Relaxed structures: CaLaCo4P4

Films of CaLaCo4P4 with (101) faces were cut to different thicknesses. Each has the bulk's composition, and bare surfaces. The in-plane lattice was held at the bulk's, and all atoms relaxed.

The (101) surface of CaLaCo4P4 (P4/mmm), 3.5 Å film, spin-polarized, relaxed in r2SCAN:
10
Lattice="10.9053 0 0 0 3.8338 0 0 0 15.6822" pbc="T T F"
P 5.642 0 5.925
Co 6.597 1.917 6.276
P 0.863 1.917 7.34
Co 6.686 0 7.802
Ca 9.574 0 7.841
La 4.121 1.917 7.841
Co 1.556 0 7.88
P 7.379 1.917 8.342
Co 1.645 1.917 9.406
P 2.6 0 9.757

The (101) surface of CaLaCo4P4 (P4/mmm), 3.5 Å film, spin-polarized, relaxed in PBEsol:
10
Lattice="10.8066 0 0 0 3.7763 0 0 0 15.6822" pbc="T T F"
P 5.616 0 5.958
Co 6.553 1.888 6.329
P 0.824 1.888 7.296
Co 1.595 0 7.812
Ca 9.487 0 7.841
La 4.084 1.888 7.841
Co 6.572 0 7.87
P 7.343 1.888 8.386
Co 1.614 1.888 9.353
P 2.552 0 9.724

The (101) surface of CaLaCo4P4 (P4/mmm), 7.1 Å film, spin-polarized, relaxed in r2SCAN:
20
Lattice="10.9053 0 0 0 3.8338 0 0 0 19.2202" pbc="T T F"
P 6.653 0 6.636
P 1.195 1.917 6.555
Co 1.78 0 7.234
Co 7.24 1.917 7.305
Ca 9.665 0 7.437
La 4.195 1.917 7.505
Co 1.113 1.917 8.807
Co 6.721 0 8.886
P 2.122 0 9.312
P 7.718 1.917 9.362
P 4.789 0 9.908
P 10.098 1.917 9.859
Co 0.19 0 10.334
Co 5.797 1.917 10.413
La 2.715 1.917 11.715
Ca 8.151 0 11.783
Co 10.575 1.917 11.915
Co 5.13 0 11.986
P 0.258 0 12.584
P 5.715 1.917 12.665

The (101) surface of CaLaCo4P4 (P4/mmm), 7.1 Å film, spin-polarized, relaxed in PBEsol:
20
Lattice="10.8066 0 0 0 3.7763 0 0 0 19.2202" pbc="T T F"
P 6.562 0 6.638
P 1.182 1.888 6.569
Co 1.803 0 7.254
Co 7.195 1.888 7.311
Ca 9.599 0 7.456
La 4.174 1.888 7.499
Co 1.142 1.888 8.819
Co 6.635 0 8.887
P 2.168 0 9.338
P 7.644 1.888 9.376
P 10.01 1.888 9.845
P 4.68 0 9.882
Co 0.213 0 10.333
Co 5.706 1.888 10.401
La 2.673 1.888 11.721
Ca 8.056 0 11.765
Co 10.46 1.888 11.909
Co 5.045 0 11.967
P 0.286 0 12.582
P 5.666 1.888 12.651

The (101) surface of CaLaCo4P4 (P4/mmm), 10.6 Å film, spin-polarized, relaxed in r2SCAN:
30
Lattice="10.9053 0 0 0 3.8338 0 0 0 22.7583" pbc="T T F"
P 1.112 1.917 6.427
P 6.448 0 6.572
Co 1.662 0 7.091
Co 7.144 1.917 7.173
Ca 9.616 0 7.49
La 4.171 1.917 7.596
Co 1.021 1.917 8.694
Co 6.729 0 8.796
P 2.016 0 9.146
P 7.742 1.917 9.19
P 10.142 1.917 9.999
P 4.991 0 10.132
Co 0.243 0 10.426
Co 6.002 1.917 10.548
Ca 8.242 0 11.379
La 2.789 1.917 11.379
Co 10.482 1.917 12.211
Co 5.336 0 12.332
P 0.588 0 12.626
P 6.342 1.917 12.759
P 3.562 0 13.612
P 8.742 1.917 13.568
Co 9.755 0 13.962
Co 4.557 1.917 14.064
La 1.408 1.917 15.162
Ca 6.868 0 15.268
Co 9.34 1.917 15.585
Co 3.916 0 15.667
P 10.036 0 16.187
P 4.466 1.917 16.331

The (101) surface of CaLaCo4P4 (P4/mmm), 10.6 Å film, spin-polarized, relaxed in PBEsol:
30
Lattice="10.8066 0 0 0 3.7763 0 0 0 22.7583" pbc="T T F"
P 1.035 1.888 6.497
P 6.339 0 6.638
Co 1.63 0 7.165
Co 7.065 1.888 7.245
Ca 9.524 0 7.528
La 4.103 1.888 7.628
Co 0.976 1.888 8.788
Co 6.624 0 8.877
P 2.041 0 9.198
P 7.691 1.888 9.245
P 9.991 1.888 9.993
P 4.852 0 10.107
Co 0.242 0 10.476
Co 5.914 1.888 10.579
Ca 8.167 0 11.379
La 2.764 1.888 11.379
Co 10.42 1.888 12.179
Co 5.286 0 12.282
P 0.676 0 12.651
P 6.343 1.888 12.765
P 8.644 1.888 13.513
P 3.487 0 13.56
Co 9.711 0 13.881
Co 4.552 1.888 13.971
La 1.425 1.888 15.131
Ca 6.81 0 15.231
Co 9.27 1.888 15.513
Co 3.898 0 15.594
P 9.995 0 16.121
P 4.493 1.888 16.261

The (101) surface of CaLaCo4P4 (P4/mmm), 14.2 Å film, spin-polarized, relaxed in r2SCAN:
40
Lattice="10.9053 0 0 0 3.8338 0 0 0 26.2964" pbc="T T F"
P 1.126 1.917 6.444
P 6.472 0 6.565
Co 1.678 0 7.115
Co 7.149 1.917 7.173
Ca 9.616 0 7.426
La 4.163 1.917 7.576
Co 1.017 1.917 8.709
Co 6.735 0 8.797
P 2.026 0 9.173
P 7.769 1.917 9.18
P 10.099 1.917 9.945
P 4.977 0 10.099
Co 0.199 0 10.364
Co 6.002 1.917 10.5
Ca 8.254 0 11.399
La 2.833 1.917 11.415
Co 10.468 1.917 12.144
Co 5.325 0 12.278
P 0.576 0 12.551
P 6.349 1.917 12.695
P 8.803 1.917 13.601
P 3.671 0 13.746
Co 9.827 0 14.018
Co 4.684 1.917 14.153
Ca 6.898 0 14.898
La 1.414 1.917 14.881
Co 9.15 1.917 15.796
Co 4.048 0 15.932
P 10.176 0 16.197
P 5.053 1.917 16.352
P 2.221 0 17.124
P 7.383 1.917 17.116
Co 8.417 0 17.5
Co 3.23 1.917 17.587
La 0.084 1.917 18.72
Ca 5.536 0 18.87
Co 8.003 1.917 19.124
Co 2.568 0 19.181
P 8.68 0 19.731
P 3.121 1.917 19.852

The (101) surface of CaLaCo4P4 (P4/mmm), 14.2 Å film, spin-polarized, relaxed in PBEsol:
40
Lattice="10.8066 0 0 0 3.7763 0 0 0 26.2964" pbc="T T F"
P 1.083 1.888 6.507
P 6.356 0 6.626
Co 1.673 0 7.186
Co 7.083 1.888 7.227
Ca 9.537 0 7.487
La 4.114 1.888 7.649
Co 0.994 1.888 8.779
Co 6.638 0 8.858
P 2.04 0 9.241
P 7.7 1.888 9.233
P 9.969 1.888 9.962
P 4.861 0 10.114
Co 0.193 0 10.408
Co 5.923 1.888 10.544
Ca 8.176 0 11.404
La 2.786 1.888 11.448
Co 10.363 1.888 12.157
Co 5.283 0 12.284
P 0.595 0 12.572
P 6.338 1.888 12.715
P 8.677 1.888 13.582
P 3.614 0 13.724
Co 9.732 0 14.013
Co 4.652 1.888 14.139
La 1.422 1.888 14.849
Ca 6.839 0 14.892
Co 9.092 1.888 15.753
Co 4.015 0 15.888
P 10.154 0 16.182
P 5.046 1.888 16.334
P 2.169 0 17.055
P 7.315 1.888 17.063
Co 8.377 0 17.438
Co 3.214 1.888 17.518
La 0.095 1.888 18.647
Ca 5.478 0 18.81
Co 2.535 0 19.11
Co 7.932 1.888 19.07
P 8.659 0 19.671
P 3.126 1.888 19.79
